Relaxed structures from a DFT study of Y on Al's site at the 1/2⟨110⟩ 60° dislocation in Al (Fm-3m)

They can include metastable forms and reference structures, such as a clean host or a free molecule. Learned potentials proposed many of the starting structures, and made any amorphous part.

The defect in the dipole's cell (Al629Y), relaxed in PBEsol with the first 426 atoms held:
630
Lattice="43.3893 0 -0.7098 1.2841 27.7781 0.7352 0 0 8.5178" pbc="T T T"
Al 25.912 0.876 -0.267
Al 20.826 1.059 -0.305
Al 42.283 10.453 -0.291
Al 39.009 12.646 -0.262
Al 30.989 0.85 -0.162
Al 27.617 3.15 -0.191
Al 22.583 3.271 -0.233
Al 24.313 5.518 -0.17
Al 40.767 8.048 -0.192
Al 37.442 10.248 -0.186
Al 36.067 0.99 -0.058
Al 32.639 3.179 -0.118
Al 37.671 3.33 -0.068
Al 29.294 5.449 -0.14
Al 34.268 5.519 -0.109
Al 39.254 5.678 -0.104
Al 21.109 7.94 -0.125
Al 35.867 7.873 -0.133
Al 41.154 1.187 -0.003
Al 42.734 3.523 -0.03
Al 2.209 8.272 0.344
Al 3.698 10.674 0.251
Al 0.896 5.864 0.652
Al 35.736 26.431 0.666
Al 2.873 1.386 0.794
Al 4.491 3.717 0.83
Al 39.265 24.295 0.781
Al 44.328 24.488 0.819
Al 40.845 26.63 0.753
Al 41.233 19.77 0.943
Al 42.745 22.14 0.854
Al 8.019 1.49 0.991
Al 42.991 15.171 1.014
Al 39.718 17.365 1.043
Al 23.372 0.953 1.127
Al 18.273 1.177 1.109
Al 13.153 1.408 1.09
Al 9.747 3.768 1.118
Al 6.125 5.994 1.135
Al 41.42 12.756 1.096
Al 28.449 0.841 1.194
Al 25.104 3.194 1.203
Al 20.053 3.373 1.179
Al 14.944 3.61 1.175
Al 21.814 5.596 1.242
Al 43.195 8.152 1.166
Al 39.868 10.345 1.187
Al 33.527 0.907 1.316
Al 30.129 3.143 1.265
Al 35.153 3.246 1.332
Al 26.805 5.466 1.262
Al 31.78 5.468 1.298
Al 36.758 5.592 1.316
Al 16.768 5.804 1.251
Al 41.759 5.77 1.322
Al 11.492 6.012 1.274
Al 18.676 8.045 1.302
Al 38.322 7.954 1.264
Al 13.914 8.303 1.338
Al 38.609 1.086 1.392
Al 40.196 3.424 1.367
Al 9.278 8.399 1.398
Al 15.6 10.571 1.396
Al 10.841 10.766 1.463
Al 12.485 13.056 1.479
Al 14.131 15.335 1.505
Al 9.285 15.421 1.545
Al 15.8 17.611 1.541
Al 2.543 26.828 1.519
Al 4.59 8.361 1.597
Al 6.091 10.733 1.584
Al 7.673 13.087 1.55
Al 4.438 15.35 1.617
Al 1.169 17.57 1.647
Al 6.042 17.709 1.586
Al 10.927 17.733 1.557
Al 2.744 19.945 1.594
Al 12.593 20.028 1.586
Al 7.667 20.05 1.58
Al 4.342 22.299 1.57
Al 14.298 22.302 1.631
Al 9.317 22.37 1.6
Al 5.97 24.639 1.578
Al 7.621 26.969 1.622
Al 2.851 12.971 1.67
Al 16.026 24.549 1.694
Al 10.992 24.67 1.651
Al 12.698 26.944 1.728
Al 1.298 10.569 1.763
Al 17.784 26.762 1.766
Al 1.9 3.621 2.147
Al 38.295 26.529 2.14
Al 0.314 1.288 2.159
Al 3.465 5.945 2.217
Al 36.709 24.197 2.152
Al 41.802 24.394 2.223
Al 43.389 26.731 2.198
Al 5.437 1.463 2.298
Al 43.678 19.864 2.326
Al 40.24 22.048 2.268
Al 7.12 3.751 2.441
Al 43.83 12.869 2.449
Al 42.132 17.473 2.403
Al 20.826 1.059 2.534
Al 15.714 1.298 2.523
Al 10.59 1.477 2.476
Al 42.283 10.453 2.548
Al 40.58 15.061 2.495
Al 25.912 0.876 2.572
Al 27.617 3.15 2.649
Al 22.583 3.271 2.606
Al 17.508 3.488 2.596
Al 12.357 3.721 2.583
Al 40.767 8.048 2.648
Al 39.009 12.646 2.577
Al 30.989 0.85 2.677
Al 32.639 3.179 2.722
Al 29.294 5.449 2.7
Al 24.312 5.518 2.669
Al 34.268 5.519 2.73
Al 19.304 5.694 2.663
Al 39.254 5.678 2.736
Al 14.176 5.92 2.684
Al 8.78 6.023 2.666
Al 21.109 7.94 2.714
Al 35.867 7.873 2.706
Al 16.274 8.166 2.736
Al 37.442 10.248 2.653
Al 36.067 0.99 2.781
Al 41.154 1.187 2.837
Al 37.671 3.33 2.771
Al 42.734 3.523 2.809
Al 11.592 8.408 2.785
Al 17.988 10.436 2.791
Al 13.221 10.698 2.846
Al 6.946 8.365 2.88
Al 8.466 10.761 2.934
Al 14.886 12.964 2.875
Al 10.078 13.096 2.929
Al 16.541 15.235 2.907
Al 11.711 15.399 2.942
Al 5.264 13.044 3.023
Al 6.861 15.402 2.995
Al 3.602 17.651 3.031
Al 8.484 17.739 2.988
Al 13.367 17.689 2.969
Al 5.204 20.01 3.003
Al 15.051 19.967 3.008
Al 10.131 20.057 3.002
Al 1.852 22.226 2.984
Al 6.83 22.35 3.002
Al 11.806 22.353 3.037
Al 3.457 24.572 2.968
Al 8.481 24.676 3.034
Al 5.082 26.911 2.983
Al 3.698 10.674 3.091
Al 2.017 15.271 3.087
Al 16.796 22.224 3.058
Al 18.557 24.448 3.121
Al 13.506 24.626 3.097
Al 10.161 26.978 3.105
Al 2.209 8.272 3.184
Al 20.337 26.644 3.191
Al 15.237 26.868 3.173
Al 0.896 5.864 3.491
Al 35.736 26.431 3.505
Al 2.873 1.386 3.633
Al 39.265 24.295 3.62
Al 40.845 26.63 3.592
Al 4.491 3.717 3.669
Al 42.745 22.14 3.694
Al 44.328 24.488 3.658
Al 8.019 1.49 3.83
Al 41.233 19.77 3.782
Al 18.273 1.177 3.948
Al 13.153 1.408 3.929
Al 41.42 12.756 3.935
Al 42.991 15.171 3.853
Al 39.718 17.365 3.882
Al 28.449 0.841 4.033
Al 23.372 0.953 3.966
Al 25.104 3.194 4.042
Al 20.053 3.373 4.018
Al 14.944 3.61 4.014
Al 9.747 3.768 3.958
Al 6.125 5.994 3.974
Al 43.195 8.152 4.005
Al 39.868 10.345 4.027
Al 30.129 3.143 4.105
Al 26.805 5.466 4.102
Al 31.78 5.468 4.137
Al 21.814 5.596 4.082
Al 16.768 5.804 4.09
Al 11.492 6.012 4.114
Al 18.676 8.045 4.142
Al 38.322 7.954 4.104
Al 33.527 0.907 4.155
Al 38.609 1.086 4.231
Al 35.153 3.246 4.171
Al 40.196 3.424 4.206
Al 36.758 5.592 4.155
Al 41.759 5.77 4.161
Al 13.914 8.303 4.177
Al 9.278 8.399 4.238
Al 15.6 10.571 4.235
Al 10.841 10.766 4.302
Al 12.485 13.056 4.318
Al 14.131 15.335 4.344
Al 4.59 8.361 4.436
Al 6.091 10.733 4.423
Al 7.673 13.087 4.389
Al 9.285 15.421 4.384
Al 15.8 17.611 4.38
Al 6.042 17.709 4.425
Al 10.927 17.733 4.397
Al 2.744 19.945 4.433
Al 12.593 20.028 4.425
Al 7.667 20.05 4.419
Al 4.342 22.299 4.409
Al 9.317 22.37 4.44
Al 5.97 24.639 4.417
Al 2.543 26.828 4.358
Al 2.851 12.971 4.509
Al 4.438 15.35 4.456
Al 1.169 17.57 4.487
Al 14.298 22.302 4.47
Al 16.026 24.549 4.533
Al 10.992 24.67 4.49
Al 7.621 26.969 4.461
Al 1.298 10.569 4.602
Al 17.784 26.762 4.605
Al 12.698 26.944 4.567
Al 0.314 1.288 4.998
Al 1.9 3.621 4.986
Al 36.709 24.197 4.991
Al 38.295 26.529 4.98
Al 43.389 26.731 5.037
Al 5.437 1.463 5.137
Al 3.465 5.945 5.056
Al 40.24 22.048 5.107
Al 41.802 24.394 5.062
Al 42.132 17.473 5.243
Al 43.678 19.864 5.165
Al 10.59 1.477 5.316
Al 7.12 3.751 5.281
Al 43.83 12.869 5.289
Al 40.58 15.061 5.334
Al 25.912 0.876 5.411
Al 20.826 1.059 5.374
Al 15.714 1.298 5.362
Al 22.583 3.271 5.445
Al 17.508 3.488 5.436
Al 12.357 3.721 5.422
Al 42.283 10.453 5.387
Al 39.009 12.646 5.417
Al 30.989 0.85 5.516
Al 27.617 3.15 5.488
Al 29.294 5.449 5.539
Al 24.312 5.518 5.508
Al 19.304 5.694 5.502
Al 14.176 5.92 5.523
Al 8.78 6.023 5.506
Al 35.867 7.873 5.545
Al 40.767 8.048 5.487
Al 37.442 10.248 5.493
Al 36.067 0.99 5.62
Al 32.639 3.179 5.561
Al 37.671 3.33 5.61
Al 42.734 3.523 5.648
Al 34.268 5.519 5.57
Al 39.254 5.678 5.575
Al 21.109 7.94 5.553
Al 16.274 8.166 5.576
Al 11.592 8.408 5.624
Al 17.988 10.436 5.63
Al 41.154 1.187 5.676
Al 6.946 8.365 5.72
Al 13.221 10.698 5.685
Al 14.886 12.964 5.714
Al 16.541 15.235 5.746
Al 8.466 10.761 5.773
Al 10.078 13.096 5.768
Al 6.861 15.402 5.835
Al 11.711 15.399 5.781
Al 8.484 17.739 5.827
Al 13.367 17.689 5.809
Al 5.204 20.01 5.842
Al 15.051 19.967 5.847
Al 10.131 20.057 5.841
Al 1.852 22.226 5.823
Al 6.83 22.35 5.841
Al 3.457 24.572 5.807
Al 5.082 26.911 5.823
Al 3.698 10.674 5.93
Al 5.264 13.044 5.863
Al 2.017 15.271 5.926
Al 3.602 17.651 5.871
Al 16.796 22.224 5.897
Al 11.806 22.353 5.877
Al 13.506 24.626 5.936
Al 8.481 24.676 5.873
Al 10.161 26.978 5.945
Al 2.209 8.272 6.023
Al 18.557 24.448 5.96
Al 20.337 26.644 6.031
Al 15.237 26.868 6.012
Al 0.896 5.864 6.33
Al 35.736 26.431 6.344
Al 40.845 26.63 6.432
Al 2.873 1.386 6.472
Al 4.491 3.717 6.508
Al 42.745 22.14 6.533
Al 39.265 24.295 6.459
Al 44.328 24.488 6.497
Al 41.233 19.77 6.622
Al 8.019 1.49 6.669
Al 42.991 15.171 6.692
Al 39.718 17.365 6.722
Al 23.372 0.953 6.806
Al 18.273 1.177 6.787
Al 13.153 1.408 6.769
Al 9.747 3.768 6.797
Al 6.125 5.994 6.814
Al 43.195 8.152 6.845
Al 41.42 12.756 6.775
Al 28.449 0.841 6.873
Al 30.129 3.143 6.944
Al 25.104 3.194 6.882
Al 20.053 3.373 6.858
Al 14.944 3.61 6.853
Al 26.805 5.466 6.941
Al 21.814 5.596 6.921
Al 16.768 5.804 6.929
Al 38.322 7.954 6.943
Al 39.868 10.345 6.866
Al 33.527 0.907 6.995
Al 35.153 3.246 7.01
Al 40.196 3.424 7.046
Al 31.78 5.468 6.976
Al 36.758 5.592 6.995
Al 41.759 5.77 7
Al 11.493 6.012 6.953
Al 18.676 8.045 6.981
Al 13.914 8.303 7.016
Al 38.609 1.086 7.071
Al 9.278 8.399 7.077
Al 15.6 10.571 7.074
Al 10.841 10.766 7.142
Al 7.673 13.087 7.228
Al 12.485 13.056 7.157
Al 14.131 15.335 7.183
Al 9.285 15.421 7.223
Al 15.8 17.611 7.219
Al 10.927 17.733 7.236
Al 4.342 22.299 7.248
Al 2.543 26.828 7.197
Al 4.59 8.361 7.275
Al 6.091 10.733 7.262
Al 2.851 12.971 7.348
Al 4.438 15.35 7.295
Al 1.169 17.57 7.326
Al 6.042 17.709 7.265
Al 2.744 19.945 7.273
Al 12.593 20.028 7.264
Al 7.667 20.05 7.258
Al 14.298 22.302 7.31
Al 9.317 22.37 7.279
Al 5.97 24.639 7.256
Al 10.992 24.67 7.33
Al 7.621 26.969 7.301
Al 1.298 10.569 7.442
Al 16.026 24.549 7.372
Al 17.784 26.762 7.445
Al 12.698 26.944 7.406
Al 0.314 1.288 7.838
Al 1.9 3.621 7.826
Al 36.709 24.197 7.831
Al 38.295 26.529 7.819
Al 3.465 5.945 7.895
Al 40.24 22.048 7.947
Al 41.802 24.394 7.901
Al 43.389 26.731 7.876
Al 5.437 1.463 7.977
Al 43.678 19.864 8.005
Al 7.12 3.751 8.12
Al 43.83 12.869 8.128
Al 42.132 17.473 8.082
Al 15.714 1.298 8.202
Al 10.59 1.477 8.155
Al 40.58 15.061 8.174
Al 17.508 3.488 8.275
Al 12.357 3.721 8.262
Al 19.304 5.694 8.341
Al 8.78 6.023 8.345
Al 14.176 5.92 8.362
Al 16.274 8.166 8.415
Al 11.592 8.408 8.464
Al 17.988 10.436 8.47
Al 13.221 10.698 8.524
Al 6.946 8.365 8.559
Al 8.466 10.761 8.613
Al 14.886 12.964 8.553
Al 10.078 13.096 8.607
Al 16.541 15.235 8.586
Al 11.711 15.399 8.621
Al 13.367 17.689 8.648
Al 3.457 24.572 8.647
Al 5.264 13.044 8.702
Al 6.861 15.402 8.674
Al 3.602 17.651 8.71
Al 8.484 17.739 8.667
Al 5.204 20.01 8.681
Al 15.051 19.967 8.687
Al 10.131 20.057 8.68
Al 1.852 22.226 8.663
Al 16.796 22.224 8.737
Al 6.83 22.35 8.681
Al 11.806 22.353 8.716
Al 8.481 24.676 8.713
Al 5.082 26.911 8.662
Al 2.017 15.271 8.766
Al 18.557 24.448 8.8
Al 13.506 24.626 8.776
Al 10.161 26.978 8.784
Al 20.337 26.644 8.87
Al 15.237 26.868 8.852
Al 34.186 12.457 -0.156
Al 26.021 7.788 -0.126
Al 30.945 7.766 -0.119
Al 27.688 10.088 -0.098
Al 32.575 10.103 -0.124
Al 22.806 10.194 -0.08
Al 29.339 12.392 -0.085
Al 30.94 14.735 -0.087
Al 24.47 12.462 -0.048
Al 26.088 14.724 -0.026
Al 24.688 19.446 0.125
Al 29.374 19.564 0.098
Al 27.147 21.908 0.208
Al 32.505 21.84 0.311
Al 23.667 24.206 0.288
Al 28.893 24.084 0.356
Al 25.454 26.42 0.371
Al 30.602 26.343 0.472
Al 34.129 24.105 0.624
Al 37.711 21.954 0.805
Al 38.174 14.946 1.143
Al 36.415 19.541 1.13
Al 36.601 12.539 1.216
Al 34.934 17.137 1.218
Al 23.561 7.846 1.293
Al 28.483 7.76 1.296
Al 33.407 7.806 1.297
Al 25.244 10.12 1.327
Al 30.129 10.076 1.312
Al 35.014 10.162 1.27
Al 31.766 12.408 1.304
Al 33.364 14.76 1.28
Al 20.386 10.307 1.353
Al 26.898 12.407 1.359
Al 22.06 12.566 1.386
Al 17.274 12.837 1.432
Al 28.55 14.69 1.398
Al 23.696 14.829 1.424
Al 30.239 17.079 1.407
Al 31.706 19.481 1.442
Al 18.931 15.108 1.466
Al 25.295 17.1 1.521
Al 20.598 17.382 1.509
Al 26.978 19.549 1.585
Al 22.311 19.65 1.564
Al 17.495 19.883 1.586
Al 24.462 21.886 1.612
Al 19.308 22.132 1.635
Al 29.854 21.832 1.655
Al 26.244 24.128 1.724
Al 21.101 24.331 1.702
Al 28.021 26.351 1.829
Al 22.895 26.521 1.777
Al 31.509 24.088 1.854
Al 33.179 26.36 2.001
Al 35.139 21.873 2.068
Al 38.813 19.666 2.431
Al 37.327 17.245 2.542
Al 35.771 14.839 2.635
Al 26.02 7.787 2.713
Al 30.946 7.765 2.719
Al 27.689 10.077 2.74
Al 32.571 10.103 2.714
Al 34.183 12.459 2.685
Al 32.564 17.083 2.729
Al 34.042 19.456 2.729
Al 22.808 10.198 2.757
Al 29.334 12.38 2.756
Al 24.469 12.461 2.792
Al 19.664 12.703 2.829
Al 26.115 14.74 2.814
Al 30.958 14.719 2.76
Al 21.313 14.97 2.863
Al 27.758 17.071 2.902
Al 22.957 17.238 2.916
Al 18.204 17.508 2.946
Al 29.345 19.436 2.929
Al 24.647 19.511 2.974
Al 19.916 19.779 2.993
Al 32.487 21.828 3.147
Al 27.163 21.881 3.053
Al 21.853 22.016 3.05
Al 23.667 24.209 3.123
Al 28.888 24.086 3.197
Al 25.45 26.428 3.208
Al 30.602 26.342 3.31
Al 34.123 24.101 3.466
Al 37.716 21.957 3.643
Al 38.176 14.947 3.983
Al 36.422 19.544 3.969
Al 28.48 7.757 4.138
Al 33.408 7.804 4.137
Al 23.561 7.85 4.132
Al 35.009 10.164 4.109
Al 31.756 12.404 4.144
Al 36.597 12.543 4.055
Al 33.364 14.768 4.119
Al 34.947 17.139 4.057
Al 25.243 10.118 4.17
Al 30.131 10.066 4.15
Al 20.389 10.31 4.192
Al 26.892 12.396 4.194
Al 22.057 12.569 4.23
Al 28.528 14.704 4.21
Al 30.178 17.066 4.205
Al 17.275 12.834 4.272
Al 23.701 14.827 4.257
Al 18.925 15.104 4.306
Al 25.345 17.099 4.288
Al 20.581 17.378 4.347
Al 31.68 19.467 4.285
Al 26.995 19.472 4.366
Al 22.296 19.644 4.4
Al 17.493 19.883 4.426
Al 29.845 21.804 4.479
Al 24.472 21.911 4.452
Al 19.31 22.129 4.475
Al 21.103 24.331 4.542
Al 26.247 24.148 4.556
Al 22.895 26.52 4.619
Al 31.494 24.078 4.692
Al 28.024 26.363 4.666
Al 33.179 26.358 4.84
Al 35.146 21.869 4.909
Al 38.814 19.665 5.271
Al 37.328 17.244 5.383
Al 34.18 12.46 5.524
Al 35.77 14.84 5.477
Al 32.561 17.079 5.543
Al 26.02 7.787 5.555
Al 30.946 7.764 5.561
Al 27.687 10.076 5.582
Al 32.572 10.103 5.555
Al 22.809 10.198 5.599
Al 29.333 12.381 5.587
Al 24.468 12.462 5.629
Al 26.108 14.737 5.65
Al 30.956 14.715 5.586
Al 27.753 17.055 5.604
Al 34.037 19.454 5.563
Al 19.665 12.701 5.671
Al 21.313 14.968 5.702
Al 22.955 17.238 5.729
Al 18.204 17.509 5.788
Al 29.323 19.413 5.789
Al 24.641 19.511 5.773
Al 19.918 19.781 5.839
Al 27.175 21.903 5.85
Al 21.853 22.016 5.886
Al 32.484 21.829 5.985
Al 28.884 24.096 6.032
Al 23.667 24.204 5.97
Al 25.45 26.426 6.05
Al 30.604 26.344 6.152
Al 34.124 24.1 6.304
Al 37.715 21.954 6.483
Al 38.175 14.945 6.822
Al 36.414 19.542 6.806
Al 35.013 10.162 6.948
Al 36.6 12.54 6.894
Al 34.935 17.136 6.894
Al 23.562 7.847 6.97
Al 28.483 7.759 6.977
Al 33.407 7.806 6.977
Al 25.244 10.118 7.012
Al 30.13 10.074 6.991
Al 20.386 10.306 7.03
Al 26.896 12.406 7.031
Al 31.764 12.406 6.983
Al 28.542 14.691 7.021
Al 33.363 14.762 6.956
Al 30.233 17.054 6.996
Al 22.058 12.565 7.072
Al 17.274 12.837 7.111
Al 23.695 14.826 7.092
Al 18.93 15.109 7.146
Al 25.289 17.104 7.062
Al 31.69 19.471 7.119
Al 20.599 17.382 7.186
Al 26.96 19.605 7.157
Al 22.314 19.654 7.244
Al 17.495 19.884 7.266
Al 29.847 21.839 7.295
Al 24.478 21.872 7.296
Al 19.307 22.134 7.315
Al 26.242 24.128 7.393
Al 21.102 24.33 7.382
Al 31.509 24.086 7.534
Al 28.02 26.349 7.509
Al 22.893 26.521 7.457
Al 35.151 21.875 7.746
Al 33.181 26.361 7.678
Al 38.81 19.666 8.11
Al 37.323 17.245 8.22
Al 35.772 14.837 8.313
Al 32.566 17.078 8.393
Al 34.044 19.461 8.399
Al 19.664 12.701 8.509
Al 21.313 14.966 8.542
Y 27.754 17.167 8.511
Al 22.959 17.236 8.583
Al 18.21 17.507 8.626
Al 19.919 19.783 8.675
Al 21.859 22.014 8.728
